Relaxed structures from a DFT study of SiH2OH adsorbed on Si-terminated tetragonal MoSi2(112)

They can include metastable forms and reference structures, such as a clean host or a free molecule. Learned potentials proposed many of the starting structures, and made any amorphous part.

A slab (H3Mo24OSi61), relaxed in rev-vdW-DF2 with the first 48 atoms held:
89
Lattice="12.8556 0 0 -3.222 9.6417 0 0 0 25" pbc="T T F"
Si 3.178 3.18 6
Si 9.606 3.18 6
Si -0.039 6.394 6
Si 6.389 6.394 6
Si 3.172 9.608 6
Si 9.6 9.608 6
Si 5.609 2.397 6.673
Si 12.036 2.397 6.673
Si 2.392 5.611 6.673
Si 8.82 5.611 6.673
Si -0.825 8.825 6.673
Si 5.603 8.825 6.673
Mo 1.581 1.583 7.321
Mo 8.009 1.583 7.321
Mo 4.793 4.797 7.321
Mo 11.22 4.797 7.321
Mo 1.576 8.011 7.321
Mo 8.004 8.011 7.321
Si 3.982 0.769 7.968
Si 10.41 0.769 7.968
Si 0.765 3.983 7.968
Si 7.193 3.983 7.968
Si 3.977 7.197 7.968
Si 10.404 7.197 7.968
Si 3.196 3.199 8.641
Si 9.624 3.199 8.641
Si -0.02 6.413 8.641
Si 6.407 6.413 8.641
Si 3.191 9.627 8.641
Si 9.619 9.627 8.641
Mo 5.597 2.385 9.289
Mo 12.024 2.385 9.289
Mo 2.38 5.599 9.289
Mo 8.808 5.599 9.289
Mo -0.836 8.813 9.289
Mo 5.591 8.813 9.289
Si 1.57 1.571 9.937
Si 7.997 1.571 9.937
Si 4.781 4.785 9.937
Si 11.209 4.785 9.937
Si 1.564 7.999 9.937
Si 7.992 7.999 9.937
Si 4 0.787 10.609
Si 10.428 0.787 10.609
Si 0.784 4.001 10.609
Si 7.212 4.001 10.609
Si 3.995 7.215 10.609
Si 10.423 7.215 10.609
Mo 3.191 3.19 11.261
Mo 9.613 3.196 11.259
Mo -0.029 6.404 11.263
Mo 6.401 6.406 11.263
Mo 3.185 9.617 11.264
Mo 9.621 9.615 11.255
Si 5.61 2.403 11.846
Si 12.039 2.402 11.846
Si 2.389 5.617 11.848
Si 8.816 5.621 11.846
Si -0.828 8.832 11.847
Si 5.608 8.827 11.87
Si 1.591 1.57 12.73
Si 8.028 1.562 12.738
Si 4.803 4.782 12.728
Si 11.229 4.781 12.725
Si 1.586 7.998 12.728
Si 7.999 8.013 12.755
Mo 10.454 0.802 13.143
Mo 4.027 0.807 13.168
Mo 0.807 4.021 13.173
Mo 7.234 4.025 13.174
Mo -2.414 7.233 13.168
Mo 4.01 7.228 13.162
Si 3.218 3.146 13.859
Si 9.645 3.136 13.858
Si -0.001 6.357 13.862
Si 6.408 6.379 13.853
Si 3.232 9.562 13.862
Si 9.637 9.573 13.857
Si -0.636 2.296 14.31
Si 5.83 2.293 14.314
Si 2.617 5.515 14.318
Si 9.033 5.508 14.314
Si -0.603 8.721 14.315
Si 5.809 8.712 14.456
H 9.492 1.632 16.444
Si 5.894 9.076 16.784
O 9.004 1.069 17.072
H 7.194 8.505 17.27
H 4.76 8.458 17.529

A slab (H3Mo24OSi61), relaxed in rev-vdW-DF2 with the first 48 atoms held:
89
Lattice="12.8556 0 0 -3.222 9.6417 0 0 0 25" pbc="T T F"
Si 3.178 3.18 6
Si 9.606 3.18 6
Si -0.039 6.394 6
Si 6.389 6.394 6
Si 3.172 9.608 6
Si 9.6 9.608 6
Si 5.609 2.397 6.673
Si 12.036 2.397 6.673
Si 2.392 5.611 6.673
Si 8.82 5.611 6.673
Si -0.825 8.825 6.673
Si 5.603 8.825 6.673
Mo 1.581 1.583 7.321
Mo 8.009 1.583 7.321
Mo 4.793 4.797 7.321
Mo 11.22 4.797 7.321
Mo 1.576 8.011 7.321
Mo 8.004 8.011 7.321
Si 3.982 0.769 7.968
Si 10.41 0.769 7.968
Si 0.765 3.983 7.968
Si 7.193 3.983 7.968
Si 3.977 7.197 7.968
Si 10.404 7.197 7.968
Si 3.196 3.199 8.641
Si 9.624 3.199 8.641
Si -0.02 6.413 8.641
Si 6.407 6.413 8.641
Si 3.191 9.627 8.641
Si 9.619 9.627 8.641
Mo 5.597 2.385 9.289
Mo 12.024 2.385 9.289
Mo 2.38 5.599 9.289
Mo 8.808 5.599 9.289
Mo -0.836 8.813 9.289
Mo 5.591 8.813 9.289
Si 1.57 1.571 9.937
Si 7.997 1.571 9.937
Si 4.781 4.785 9.937
Si 11.209 4.785 9.937
Si 1.564 7.999 9.937
Si 7.992 7.999 9.937
Si 4 0.787 10.609
Si 10.428 0.787 10.609
Si 0.784 4.001 10.609
Si 7.212 4.001 10.609
Si 3.995 7.215 10.609
Si 10.423 7.215 10.609
Mo 3.187 3.189 11.262
Mo 9.618 3.192 11.261
Mo -0.019 6.401 11.255
Mo 6.401 6.403 11.262
Mo 3.185 9.618 11.26
Mo 9.608 9.623 11.261
Si 12.032 2.406 11.845
Si 2.389 5.619 11.847
Si -0.819 8.83 11.843
Si 5.604 8.832 11.846
Si 5.606 2.404 11.85
Si 8.823 5.611 11.876
Si 1.588 1.568 12.725
Si 8.02 1.569 12.727
Si 4.801 4.782 12.729
Si 11.221 4.799 12.745
Si 1.585 7.999 12.734
Si 8.024 7.99 12.738
Mo -2.407 7.229 13.146
Mo 4.023 0.808 13.174
Mo 10.452 0.811 13.174
Mo 0.803 4.019 13.168
Mo 7.227 4.014 13.166
Mo 4.021 7.235 13.166
Si 9.624 3.168 13.85
Si 3.215 3.144 13.862
Si 6.446 6.347 13.857
Si -0.001 6.365 13.858
Si 3.216 9.574 13.857
Si 9.639 9.56 13.865
Si -0.607 2.295 14.312
Si 5.838 2.293 14.322
Si 2.61 5.51 14.315
Si -0.664 8.742 14.306
Si 5.834 8.713 14.313
Si 9.059 5.507 14.47
H 7.234 3.746 16.509
Si 8.721 5.424 16.803
O 7.857 4.06 17.192
H 8.008 6.683 17.201
H 10.012 5.338 17.546

A slab (H3Mo24OSi61), relaxed in rev-vdW-DF2 with the first 48 atoms held:
89
Lattice="12.8556 0 0 -3.222 9.6417 0 0 0 25" pbc="T T F"
Si 3.178 3.18 6
Si 9.606 3.18 6
Si -0.039 6.394 6
Si 6.389 6.394 6
Si 3.172 9.608 6
Si 9.6 9.608 6
Si 5.609 2.397 6.673
Si 12.036 2.397 6.673
Si 2.392 5.611 6.673
Si 8.82 5.611 6.673
Si -0.825 8.825 6.673
Si 5.603 8.825 6.673
Mo 1.581 1.583 7.321
Mo 8.009 1.583 7.321
Mo 4.793 4.797 7.321
Mo 11.22 4.797 7.321
Mo 1.576 8.011 7.321
Mo 8.004 8.011 7.321
Si 3.982 0.769 7.968
Si 10.41 0.769 7.968
Si 0.765 3.983 7.968
Si 7.193 3.983 7.968
Si 3.977 7.197 7.968
Si 10.404 7.197 7.968
Si 3.196 3.199 8.641
Si 9.624 3.199 8.641
Si -0.02 6.413 8.641
Si 6.407 6.413 8.641
Si 3.191 9.627 8.641
Si 9.619 9.627 8.641
Mo 5.597 2.385 9.289
Mo 12.024 2.385 9.289
Mo 2.38 5.599 9.289
Mo 8.808 5.599 9.289
Mo -0.836 8.813 9.289
Mo 5.591 8.813 9.289
Si 1.57 1.571 9.937
Si 7.997 1.571 9.937
Si 4.781 4.785 9.937
Si 11.209 4.785 9.937
Si 1.564 7.999 9.937
Si 7.992 7.999 9.937
Si 4 0.787 10.609
Si 10.428 0.787 10.609
Si 0.784 4.001 10.609
Si 7.212 4.001 10.609
Si 3.995 7.215 10.609
Si 10.423 7.215 10.609
Mo 3.188 3.187 11.264
Mo 9.605 3.191 11.294
Mo -0.033 6.399 11.261
Mo 6.406 6.386 11.273
Mo 3.185 9.624 11.272
Mo 9.611 9.614 11.267
Si 5.59 2.422 11.824
Si -0.825 8.834 11.848
Si 12.037 2.393 11.862
Si 2.394 5.612 11.857
Si 8.807 5.638 11.854
Si 5.62 8.812 11.864
Si 1.595 1.565 12.729
Si 8.027 1.553 12.686
Si -1.584 4.777 12.671
Si 4.785 4.772 12.737
Si 1.578 7.982 12.713
Si 8.031 8.001 12.752
Mo 4.026 0.807 13.173
Mo 10.453 0.803 13.177
Mo 0.812 4.025 13.174
Mo 7.22 4.029 13.246
Mo 4.022 7.228 13.161
Mo -2.384 7.252 13.17
Si 6.425 6.43 13.827
Si 3.224 3.141 13.867
Si 9.62 3.073 13.906
Si 0.02 6.361 13.863
Si 3.21 9.507 13.852
Si 9.652 9.571 13.869
Si 5.933 2.123 14.296
Si -0.543 2.269 14.344
Si 9.313 5.395 14.286
Si -0.563 8.716 14.323
Si 2.626 5.507 14.356
Si 5.78 8.767 14.382
Si 6.612 4.281 15.668
O 6.058 2.516 16.07
H 5.372 4.963 16.174
H 5.316 2.318 16.674
H 7.651 4.495 16.732

A slab (H3Mo24OSi61), relaxed in rev-vdW-DF2 with the first 48 atoms held:
89
Lattice="12.8556 0 0 -3.222 9.6417 0 0 0 25" pbc="T T F"
Si 3.178 3.18 6
Si 9.606 3.18 6
Si -0.039 6.394 6
Si 6.389 6.394 6
Si 3.172 9.608 6
Si 9.6 9.608 6
Si 5.609 2.397 6.673
Si 12.036 2.397 6.673
Si 2.392 5.611 6.673
Si 8.82 5.611 6.673
Si -0.825 8.825 6.673
Si 5.603 8.825 6.673
Mo 1.581 1.583 7.321
Mo 8.009 1.583 7.321
Mo 4.793 4.797 7.321
Mo 11.22 4.797 7.321
Mo 1.576 8.011 7.321
Mo 8.004 8.011 7.321
Si 3.982 0.769 7.968
Si 10.41 0.769 7.968
Si 0.765 3.983 7.968
Si 7.193 3.983 7.968
Si 3.977 7.197 7.968
Si 10.404 7.197 7.968
Si 3.196 3.199 8.641
Si 9.624 3.199 8.641
Si -0.02 6.413 8.641
Si 6.407 6.413 8.641
Si 3.191 9.627 8.641
Si 9.619 9.627 8.641
Mo 5.597 2.385 9.289
Mo 12.024 2.385 9.289
Mo 2.38 5.599 9.289
Mo 8.808 5.599 9.289
Mo -0.836 8.813 9.289
Mo 5.591 8.813 9.289
Si 1.57 1.571 9.937
Si 7.997 1.571 9.937
Si 4.781 4.785 9.937
Si 11.209 4.785 9.937
Si 1.564 7.999 9.937
Si 7.992 7.999 9.937
Si 4 0.787 10.609
Si 10.428 0.787 10.609
Si 0.784 4.001 10.609
Si 7.212 4.001 10.609
Si 3.995 7.215 10.609
Si 10.423 7.215 10.609
Mo 3.185 3.197 11.257
Mo 9.618 3.19 11.262
Mo -0.027 6.404 11.257
Mo 6.398 6.404 11.264
Mo 3.194 9.614 11.255
Mo 9.614 9.618 11.268
Si 5.613 2.403 11.844
Si 12.039 2.401 11.847
Si 8.816 5.618 11.848
Si 5.599 8.831 11.849
Si 2.386 5.623 11.851
Si -0.815 8.823 11.866
Si 1.601 1.567 12.736
Si 8.018 1.57 12.731
Si 4.798 4.783 12.724
Si 11.231 4.783 12.725
Si 8.015 7.999 12.732
Si 1.566 8.012 12.758
Mo 4.023 0.804 13.135
Mo 10.455 0.806 13.169
Mo 0.806 4.023 13.173
Mo 7.234 4.021 13.174
Mo -2.414 7.228 13.164
Mo 4.011 7.233 13.173
Si -0.026 6.385 13.845
Si 3.219 3.135 13.859
Si 9.643 3.148 13.859
Si 6.427 6.359 13.863
Si -3.194 9.571 13.867
Si 3.203 9.58 13.858
Si -0.624 2.313 14.317
Si 5.772 2.305 14.309
Si 2.603 5.502 14.324
Si 9.045 5.517 14.318
Si 5.817 8.727 14.319
Si -0.645 8.751 14.459
H 1.967 7.817 16.366
Si -0.135 8.591 16.76
O 1.52 8.494 16.907
H -0.814 7.383 17.335
H 2.697 0.17 17.523
